Relaxed structures from a DFT study of these cases:
- an antiparallel bilayer of HfSe2 in AbC AcB stacking; at +4% biaxial strain, sites lettered from the bottom, anions in capitals
- an antiparallel bilayer of HfSe2 midway between AbC AcB and AbC BaC stacking; at +4% biaxial strain, sites lettered from the bottom, anions in capitals
- an antiparallel bilayer of HfSe2 in AbC CbA stacking; at +4% biaxial strain, sites lettered from the bottom, anions in capitals
- an antiparallel bilayer of HfSe2 sliding from AbC AcB to AbC BaC stacking; at +4% biaxial strain, sites lettered from the bottom, anions in capitals
- an antiparallel bilayer of HfSe2 with its upper layer shifted 1/6 of the cell's long diagonal from AbC CbA stacking; at +4% biaxial strain, sites lettered from the bottom, anions in capitals
- an antiparallel bilayer of HfSe2 with its upper layer shifted 5/12 of the cell's long diagonal from AbC CbA stacking; at +4% biaxial strain, sites lettered from the bottom, anions in capitals

They can include metastable forms, forms that only their symmetry keeps from distorting, and reference structures, such as a clean host or a free molecule. Many lattices were held, and may come from another functional.

A free-standing sheet (1 Hf and 2 Se atoms), relaxed in r2SCAN+rVV10:
3
Lattice="3.376 -1.9491 0 3.376 1.9491 0 0 0 18" pbc="T T F"
Se 0 0 7.508
Hf 2.251 0 9
Se 4.501 0 10.492

A free-standing sheet (2 Hf and 4 Se atoms), relaxed in r2SCAN+rVV10:
6
Lattice="3.376 -1.9491 0 3.376 1.9491 0 0 0 24" pbc="T T F"
Se 0 0 7.133
Hf 2.251 0 8.625
Se 4.501 0 10.116
Se 4.501 0 13.884
Hf 2.251 0 15.375
Se 0 0 16.867

A free-standing sheet (2 Hf and 4 Se atoms), relaxed in r2SCAN+rVV10 with the layers' lateral shift held:
6
Lattice="3.376 -1.9491 0 3.376 1.9491 0 0 0 24" pbc="T T F"
Se 0 0 7.259
Hf 2.254 0 8.75
Se 4.497 0 10.242
Se 5.631 0 13.758
Hf 3.372 0 15.25
Se 1.125 0 16.741

A free-standing sheet (2 Hf and 4 Se atoms), relaxed in r2SCAN+rVV10:
6
Lattice="3.376 -1.9491 0 3.376 1.9491 0 0 0 24" pbc="T T F"
Se 0 0 7.417
Hf 2.251 0 8.909
Se 4.501 0 10.401
Se 0 0 13.599
Hf 4.501 0 15.091
Se 2.251 0 16.582

A free-standing sheet (2 Hf and 4 Se atoms), relaxed in r2SCAN+rVV10 with the layers' lateral shift held:
6
Lattice="3.376 -1.9491 0 3.376 1.9491 0 0 0 24" pbc="T T F"
Se 6.751 0 7.387
Hf 2.25 0 8.879
Se 4.503 0 10.371
Se 0.561 0 13.629
Hf 5.066 0 15.121
Se 2.814 0 16.612

A free-standing sheet (2 Hf and 4 Se atoms), relaxed in r2SCAN+rVV10 with the layers' lateral shift held:
6
Lattice="3.376 -1.9491 0 3.376 1.9491 0 0 0 24" pbc="T T F"
Se 0 0 7.368
Hf 2.251 0 8.86
Se 4.501 0 10.352
Se 1.125 0 13.648
Hf 5.627 0 15.14
Se 3.376 0 16.632

A free-standing sheet (1 Hf and 2 Se atoms), relaxed in r2SCAN+rVV10:
3
Lattice="3.3524 -1.9491 0 3.3524 1.9491 0 0 0 18" pbc="T T F"
Se 6.702 0 7.502
Hf 2.235 0 9
Se 4.472 0 10.498

A free-standing sheet (1 Hf and 2 Se atoms), relaxed in r2SCAN+rVV10:
3
Lattice="3.3997 -1.9491 0 3.3997 1.9491 0 0 0 18" pbc="T T F"
Se 0.002 0 7.514
Hf 2.266 0 9
Se 4.53 0 10.486

A free-standing sheet (1 Hf and 2 Se atoms), relaxed in rev-vdW-DF2:
3
Lattice="3.3631 -1.9417 0 3.3631 1.9417 0 0 0 18" pbc="T T F"
Se 0 0 7.485
Hf 2.242 0 9
Se 4.484 0 10.515

A free-standing sheet (2 Hf and 4 Se atoms), relaxed in rev-vdW-DF2:
6
Lattice="3.3631 -1.9417 0 3.3631 1.9417 0 0 0 24" pbc="T T F"
Se 0 0 7.14
Hf 2.242 0 8.655
Se 4.484 0 10.169
Se 4.484 0 13.831
Hf 2.242 0 15.345
Se 0 0 16.86

A free-standing sheet (2 Hf and 4 Se atoms), relaxed in rev-vdW-DF2 with the layers' lateral shift held:
6
Lattice="3.3631 -1.9417 0 3.3631 1.9417 0 0 0 24" pbc="T T F"
Se 0 0 7.259
Hf 2.246 0 8.774
Se 4.48 0 10.289
Se 5.61 0 13.711
Hf 3.358 0 15.226
Se 1.121 0 16.741

A free-standing sheet (2 Hf and 4 Se atoms), relaxed in rev-vdW-DF2:
6
Lattice="3.3631 -1.9417 0 3.3631 1.9417 0 0 0 24" pbc="T T F"
Se 0 0 7.41
Hf 2.242 0 8.925
Se 4.484 0 10.442
Se 0 0 13.558
Hf 4.484 0 15.075
Se 2.242 0 16.589

A free-standing sheet (2 Hf and 4 Se atoms), relaxed in rev-vdW-DF2 with the layers' lateral shift held:
6
Lattice="3.3631 -1.9417 0 3.3631 1.9417 0 0 0 24" pbc="T T F"
Se 6.726 0 7.38
Hf 2.242 0 8.895
Se 4.485 0 10.412
Se 0.558 0 13.588
Hf 5.047 0 15.105
Se 2.802 0 16.619

A free-standing sheet (2 Hf and 4 Se atoms), relaxed in rev-vdW-DF2 with the layers' lateral shift held:
6
Lattice="3.3631 -1.9417 0 3.3631 1.9417 0 0 0 24" pbc="T T F"
Se 0 0 7.362
Hf 2.243 0 8.877
Se 4.484 0 10.393
Se 1.121 0 13.607
Hf 5.606 0 15.123
Se 3.363 0 16.638

A free-standing sheet (1 Hf and 2 Se atoms), relaxed in rev-vdW-DF2:
3
Lattice="3.3396 -1.9417 0 3.3396 1.9417 0 0 0 18" pbc="T T F"
Se 6.676 0 7.479
Hf 2.226 0 9
Se 4.456 0 10.521

A free-standing sheet (1 Hf and 2 Se atoms), relaxed in rev-vdW-DF2:
3
Lattice="3.3867 -1.9417 0 3.3867 1.9417 0 0 0 18" pbc="T T F"
Se 0.003 0 7.492
Hf 2.258 0 9
Se 4.513 0 10.508

A free-standing sheet (1 Hf and 2 Se atoms), relaxed in optB86b-vdW:
3
Lattice="3.3581 -1.9388 0 3.3581 1.9388 0 0 0 18" pbc="T T F"
Se 0 0 7.483
Hf 2.239 0 9
Se 4.478 0 10.517

A free-standing sheet (2 Hf and 4 Se atoms), relaxed in optB86b-vdW:
6
Lattice="3.3581 -1.9388 0 3.3581 1.9388 0 0 0 24" pbc="T T F"
Se 0 0 7.136
Hf 2.239 0 8.653
Se 4.478 0 10.17
Se 4.478 0 13.83
Hf 2.239 0 15.347
Se 0 0 16.864

A free-standing sheet (2 Hf and 4 Se atoms), relaxed in optB86b-vdW with the layers' lateral shift held:
6
Lattice="3.3581 -1.9388 0 3.3581 1.9388 0 0 0 24" pbc="T T F"
Se 0 0 7.253
Hf 2.243 0 8.771
Se 4.473 0 10.287
Se 5.602 0 13.713
Hf 3.353 0 15.23
Se 1.119 0 16.747

A free-standing sheet (2 Hf and 4 Se atoms), relaxed in optB86b-vdW:
6
Lattice="3.3581 -1.9388 0 3.3581 1.9388 0 0 0 24" pbc="T T F"
Se 0 0 7.403
Hf 2.239 0 8.921
Se 4.478 0 10.439
Se 0 0 13.561
Hf 4.478 0 15.08
Se 2.239 0 16.596

A free-standing sheet (2 Hf and 4 Se atoms), relaxed in optB86b-vdW with the layers' lateral shift held:
6
Lattice="3.3581 -1.9388 0 3.3581 1.9388 0 0 0 24" pbc="T T F"
Se 6.716 0 7.375
Hf 2.238 0 8.892
Se 4.479 0 10.41
Se 0.557 0 13.59
Hf 5.04 0 15.108
Se 2.798 0 16.625

A free-standing sheet (2 Hf and 4 Se atoms), relaxed in optB86b-vdW with the layers' lateral shift held:
6
Lattice="3.3581 -1.9388 0 3.3581 1.9388 0 0 0 24" pbc="T T F"
Se 0 0 7.356
Hf 2.24 0 8.874
Se 4.477 0 10.392
Se 1.119 0 13.608
Hf 5.598 0 15.126
Se 3.358 0 16.644

A free-standing sheet (1 Hf and 2 Se atoms), relaxed in optB86b-vdW:
3
Lattice="3.3346 -1.9388 0 3.3346 1.9388 0 0 0 18" pbc="T T F"
Se 6.666 0 7.477
Hf 2.223 0 9
Se 4.449 0 10.523

A free-standing sheet (1 Hf and 2 Se atoms), relaxed in optB86b-vdW:
3
Lattice="3.3816 -1.9388 0 3.3816 1.9388 0 0 0 18" pbc="T T F"
Se 0.003 0 7.489
Hf 2.254 0 9
Se 4.506 0 10.511

A free-standing sheet (1 Hf and 2 Se atoms), relaxed in LDA:
3
Lattice="3.3093 -1.9106 0 3.3093 1.9106 0 0 0 18" pbc="T T F"
Se 0 0 7.503
Hf 2.206 0 9
Se 4.412 0 10.497

A free-standing sheet (2 Hf and 4 Se atoms), relaxed in LDA:
6
Lattice="3.3093 -1.9106 0 3.3093 1.9106 0 0 0 24" pbc="T T F"
Se 0 0 7.238
Hf 2.206 0 8.735
Se 4.412 0 10.233
Se 4.412 0 13.767
Hf 2.206 0 15.265
Se 0 0 16.762

A free-standing sheet (2 Hf and 4 Se atoms), relaxed in LDA with the layers' lateral shift held:
6
Lattice="3.3093 -1.9106 0 3.3093 1.9106 0 0 0 24" pbc="T T F"
Se 6.618 0 7.351
Hf 2.209 0 8.848
Se 4.41 0 10.347
Se 5.519 0 13.653
Hf 3.305 0 15.152
Se 1.104 0 16.649

A free-standing sheet (2 Hf and 4 Se atoms), relaxed in LDA:
6
Lattice="3.3093 -1.9106 0 3.3093 1.9106 0 0 0 24" pbc="T T F"
Se 0 0 7.508
Hf 2.206 0 9.004
Se 4.412 0 10.507
Se 0 0 13.494
Hf 4.412 0 14.996
Se 2.206 0 16.492

A free-standing sheet (2 Hf and 4 Se atoms), relaxed in LDA with the layers' lateral shift held:
6
Lattice="3.3093 -1.9106 0 3.3093 1.9106 0 0 0 24" pbc="T T F"
Se 6.618 0 7.479
Hf 2.206 0 8.976
Se 4.413 0 10.478
Se 0.549 0 13.522
Hf 4.967 0 15.024
Se 2.757 0 16.52

A free-standing sheet (2 Hf and 4 Se atoms), relaxed in LDA with the layers' lateral shift held:
6
Lattice="3.3093 -1.9106 0 3.3093 1.9106 0 0 0 24" pbc="T T F"
Se 6.618 0 7.46
Hf 2.208 0 8.957
Se 4.411 0 10.458
Se 1.102 0 13.542
Hf 5.518 0 15.043
Se 3.308 0 16.54

A free-standing sheet (1 Hf and 2 Se atoms), relaxed in LDA:
3
Lattice="3.2861 -1.9106 0 3.2861 1.9106 0 0 0 18" pbc="T T F"
Se 6.569 0 7.496
Hf 2.191 0 9
Se 4.385 0 10.504

A free-standing sheet (1 Hf and 2 Se atoms), relaxed in LDA:
3
Lattice="3.3325 -1.9106 0 3.3325 1.9106 0 0 0 18" pbc="T T F"
Se 0.003 0 7.509
Hf 2.222 0 9
Se 4.44 0 10.491

A free-standing sheet (2 Hf and 4 Se atoms), relaxed in r2SCAN+rVV10 with the layers' lateral shift held:
6
Lattice="3.376 -1.9491 0 3.376 1.9491 0 0 0 24" pbc="T T F"
Se 3.376 1.948 7.32
Hf 2.251 -0.003 8.811
Se 4.501 0.004 10.303
Se 1.125 0.483 13.697
Hf 5.627 0.49 15.189
Se 3.376 0.489 16.68
